Relaxed point defects in MnGeN2 (Pna21)

Each is one defect in a periodic cell, named by the atoms that it adds and removes. Nearby atoms may have rearranged, and its site needn't be the most stable one. Unless it was free, the lattice is the bulk crystal's, which may come from another functional.

One interstitial Be atom (BeGe16Mn16N32), relaxed in r2SCAN with the lattice free:
65
Lattice="5.4432 -6.5817 5.258 5.3548 -6.6895 -5.3012 5.4652 6.6753 -5.1648" pbc="T T T"
N 8.67 2.327 -8.277
Mn 10.418 -0.859 -7.899
N 10.498 -4.109 -5.986
N 7.385 -2.655 -5.992
Be 8.254 -1.362 -6.014
N 7.772 0.303 -6.004
N 9.919 -1.318 -5.896
Mn 5.755 -5.861 -5.259
Ge 5.708 -2.586 -5.31
Mn 11.236 -5.834 -5.151
Mn 8.514 -4.196 -5.232
Ge 11.125 -2.537 -5.212
Mn 5.874 0.707 -5.194
Ge 5.861 4.126 -5.158
Mn 13.859 -4.107 -5.129
Mn 8.71 2.622 -5.108
Ge 9.398 0.184 -4.866
N 13.869 -7.351 -3.384
N 8.419 -7.342 -3.391
N 5.75 -2.64 -3.44
N 11.164 -2.603 -3.335
N 8.64 -0.551 -3.261
N 5.801 4.005 -3.301
N 3.328 2.292 -3.157
N 5.922 -5.692 -3.147
N 11.395 -5.651 -3.071
N 8.669 -4.268 -3.116
N 6.03 0.962 -3.108
N 8.685 2.459 -3.023
Mn 13.051 -9.234 -2.795
Mn 7.746 -2.379 -2.737
Mn 5.014 -0.837 -2.662
Mn 7.608 -9.111 -2.616
Mn 10.388 -7.459 -2.628
Ge 7.708 -5.801 -2.619
Ge 13.185 -5.823 -2.559
Ge 5.01 -4.14 -2.649
Ge 5.081 2.469 -2.55
Ge 10.449 -4.127 -2.545
Mn 10.577 -0.786 -2.474
Ge 7.784 0.896 -2.484
N 7.797 -5.909 -0.754
N 5.118 -3.833 -0.819
N 10.312 -10.679 -0.733
N 10.577 -3.99 -0.678
N 2.368 0.701 -0.698
N 7.825 0.771 -0.63
N 7.452 -8.955 -0.531
N 10.221 -7.616 -0.538
N 2.177 -2.353 -0.524
N 7.642 -2.269 -0.549
N 4.88 -0.865 -0.538
N 10.381 -0.911 -0.419
Ge 8.451 -7.463 0.024
Mn 8.592 -4.103 0.024
Ge 5.855 -2.35 -0.018
Ge 3.108 -0.81 0.044
Ge 8.583 -0.769 0.06
Mn 6.087 -5.308 0.181
N 8.454 -7.311 1.898
N 5.719 -2.573 1.85
N 6.019 -5.57 2.217
Mn 7.658 -9.109 2.625
Ge 7.798 -5.763 2.706
Ge 4.996 -4.077 2.71
